Relaxed structures: I41/amd In2S3(001) on P63mc ZnO(11-20)

1 cell of In2S3(001) on 2 of ZnO(11-20), with [100] along [1-101]; the film is strained by +3.6% and −3.7% in the plane and +0.4% along its normal. The learned potential PET-MAD placed the film on the substrate, for up to three pairs of terminations. DFT then relaxed up to 6 Å on each side of the interface, with the rest of the substrate held and the rest of the film rigid, and the same atoms of each slab alone.

The interface (24 In, 56 O, 36 S and 56 Zn atoms), relaxed in r2SCAN+rVV10:
172
Lattice="5.2019 5.5981 0 -5.2019 5.5981 0 0 0 60.48" pbc="T T F"
O 0.642 4.628 7.682
O -1.96 6.578 7.68
O 3.242 6.578 7.68
O 0.642 10.227 7.682
Zn -0.137 0.711 7.926
Zn -2.737 4.895 7.928
Zn 2.465 4.895 7.928
Zn -0.137 6.309 7.926
Zn 0 3.692 9.249
Zn 0 9.29 9.249
O 0.631 1.843 9.302
O -1.97 3.761 9.3
O 3.232 3.761 9.3
O 0.631 7.442 9.302
Zn -2.601 7.509 9.251
Zn 2.601 7.509 9.251
Zn -0.009 0.916 10.932
Zn -2.609 4.683 10.933
O 0.618 4.651 10.899
Zn 2.592 4.683 10.933
O -1.984 6.548 10.898
Zn -0.009 6.514 10.932
O 3.218 6.548 10.898
O 0.618 10.249 10.899
O 0.627 1.866 12.521
O -1.973 3.732 12.521
Zn 0.002 3.732 12.521
O 3.228 3.732 12.521
Zn -2.599 7.464 12.521
O 0.627 7.464 12.521
Zn 2.603 7.464 12.521
Zn 0.002 9.33 12.521
Zn 0.002 0.933 14.137
Zn -2.599 4.665 14.137
O 0.627 4.665 14.137
Zn 2.603 4.665 14.137
O -1.974 6.531 14.137
Zn 0.002 6.531 14.137
O 3.228 6.531 14.137
O 0.627 10.263 14.137
O 0.627 1.866 15.753
O -1.973 3.732 15.753
Zn 0.002 3.732 15.753
O 3.228 3.732 15.753
Zn -2.599 7.464 15.753
O 0.627 7.464 15.753
Zn 2.603 7.464 15.753
Zn 0.002 9.33 15.753
Zn 0.002 0.933 17.369
Zn -2.599 4.665 17.369
O 0.627 4.665 17.369
Zn 2.603 4.665 17.369
O -1.974 6.531 17.369
Zn 0.002 6.531 17.369
O 3.228 6.531 17.369
O 0.627 10.263 17.369
O 0.627 1.866 18.985
O -1.973 3.732 18.985
Zn 0.002 3.732 18.985
O 3.228 3.732 18.985
Zn -2.599 7.464 18.985
O 0.627 7.464 18.985
Zn 2.603 7.464 18.985
Zn 0.002 9.33 18.985
Zn 0.002 0.933 20.601
Zn -2.599 4.665 20.601
O 0.627 4.665 20.601
Zn 2.603 4.665 20.601
O -1.974 6.531 20.601
Zn 0.002 6.531 20.601
O 3.228 6.531 20.601
O 0.627 10.263 20.601
O 0.627 1.866 22.217
O -1.973 3.732 22.217
Zn 0.002 3.732 22.217
O 3.228 3.732 22.217
Zn -2.599 7.464 22.217
O 0.627 7.464 22.217
Zn 2.603 7.464 22.217
Zn 0.002 9.33 22.217
Zn 0.009 0.924 23.822
Zn -2.588 4.669 23.834
O 0.622 4.668 23.83
Zn 2.595 4.67 23.817
O -1.973 6.534 23.841
Zn -0.003 6.53 23.83
O 3.236 6.529 23.817
O 0.64 10.258 23.825
O 0.644 1.857 25.423
Zn 0.012 3.714 25.434
O 3.231 3.734 25.41
Zn 2.594 7.484 25.398
Zn -0.005 9.311 25.416
O -1.964 3.742 25.462
O 0.624 7.447 25.459
Zn -2.585 7.469 25.466
Zn 0.043 0.884 27.037
Zn 2.608 4.664 27.044
O 3.257 6.525 26.984
O 0.666 10.214 27.033
Zn -2.578 4.709 27.07
O 0.624 4.668 27.057
Zn -0.009 6.52 27.082
O -1.968 6.558 27.114
Zn 2.72 7.497 28.517
O 0.602 1.788 28.618
Zn 0.091 3.596 28.575
O 3.237 3.722 28.57
Zn -0.085 9.295 28.561
O -1.902 3.796 28.685
O 0.726 7.425 28.673
Zn -2.709 7.576 28.669
In 0.49 6.902 30.737
In -2.062 4.297 30.765
S 3.05 7.179 30.817
S 0.607 9.649 30.77
S 0.525 4.344 30.888
S -2.049 6.862 30.896
In 4.433 5.599 32.026
S 0.508 1.524 33.538
S 3.122 4.101 33.537
In 0.513 4.211 33.521
S -2.092 4.324 33.462
S 0.505 6.894 33.453
In -2.091 7.015 33.529
In 1.808 8.402 34.962
S 0.519 4.127 36.065
S -2.093 7.09 36.066
In 0.586 1.556 36.203
In 3.041 4.063 36.204
S 3.184 6.848 36.35
S 0.441 9.966 36.35
S 0.44 1.259 38.829
S 3.183 4.368 38.828
In 3.045 7.161 38.975
In 0.576 9.656 38.973
S -2.101 4.129 39.115
S 0.519 7.092 39.112
In 1.81 2.815 40.19
S 3.138 7.101 41.63
S 0.484 9.722 41.63
In -2.093 4.214 41.665
S 0.533 4.302 41.703
S -2.115 6.922 41.699
In 0.512 7.011 41.662
In 4.415 5.615 43.145
S -2.077 4.295 44.215
S 0.502 6.929 44.211
In 0.447 4.362 44.358
In -2.024 6.859 44.355
S 0.584 1.572 44.507
S 3.044 4.059 44.504
S 0.583 4.053 46.982
S -2.163 7.167 46.98
In 0.439 1.266 47.132
In 3.184 4.357 47.129
S 3.118 6.928 47.27
S 0.506 9.891 47.271
In -0.79 5.611 48.339
S -2.093 4.071 49.724
S 0.518 7.15 49.725
S 0.563 1.351 49.823
S 3.063 4.269 49.822
In 3.155 6.931 49.834
In 0.471 9.882 49.832
In 1.809 2.813 51.485
In -2.064 4.176 52.249
In 0.481 7.041 52.253
S 3.032 7.14 52.372
S 0.589 9.676 52.373
S 0.405 4.391 52.823
S -1.988 6.828 52.82

The strained slab of I41/amd In2S3(001) alone (24 In and 36 S atoms), relaxed in r2SCAN+rVV10:
60
Lattice="5.2019 5.5981 0 -5.2019 5.5981 0 0 0 35.84" pbc="T T F"
S 3.016 7.192 6.768
S 0.62 9.626 6.769
S 0.437 4.345 7.206
S -2.002 6.875 7.206
In -2.109 4.242 7.322
In 0.544 6.978 7.321
In 4.419 5.61 8.107
S 0.469 1.473 9.763
In 0.548 4.143 9.751
S 3.168 4.148 9.762
In -2.113 7.076 9.752
S -2.091 4.343 9.858
S 0.525 6.875 9.857
In 1.817 8.409 11.282
S 0.522 4.129 12.315
S -2.089 7.092 12.315
In 0.589 1.558 12.453
In 3.044 4.065 12.453
S 3.187 6.849 12.6
S 0.444 9.967 12.6
S 0.444 1.26 15.078
S 3.186 4.37 15.078
In 3.049 7.162 15.225
In 0.579 9.657 15.223
S -2.097 4.13 15.365
S 0.522 7.094 15.361
In 1.814 2.817 16.439
In -2.089 4.215 17.915
S -2.112 6.923 17.948
In 0.515 7.013 17.912
S 3.141 7.102 17.879
S 0.487 9.724 17.88
S 0.536 4.304 17.953
In 4.418 5.617 19.395
S -2.074 4.297 20.465
S 0.505 6.93 20.461
In 0.45 4.364 20.608
In -2.02 6.861 20.604
S 0.588 1.574 20.757
S 3.047 4.061 20.753
S 0.586 4.055 23.232
S -2.16 7.168 23.229
In 0.442 1.268 23.381
In 3.188 4.359 23.379
S 3.121 6.93 23.52
S 0.509 9.893 23.52
In -0.787 5.612 24.588
S -2.09 4.073 25.974
S 0.521 7.151 25.975
S 0.567 1.352 26.073
S 3.066 4.271 26.072
In 3.158 6.932 26.083
In 0.475 9.883 26.082
In 1.812 2.815 27.734
In -2.06 4.178 28.499
In 0.484 7.043 28.502
S 3.035 7.141 28.622
S 0.592 9.678 28.622
S 0.408 4.393 29.073
S -1.985 6.83 29.07
